Relaxed crystal structures

YAgTeS (P21), relaxed in r2SCAN:
{"group": "P2_1", "cell": {"a": 6.886, "b": 6.871, "c": 4.353, "beta": 88.11}, "sites": [["Ag", "2a", 0.7521, 0.075, -0.003], ["Y", "2a", 0.7079, 0.5463, 0.229], ["Te", "2a", 0.9429, 0.7634, 0.7117], ["S", "2a", 0.5475, 0.3551, 0.7463]]}
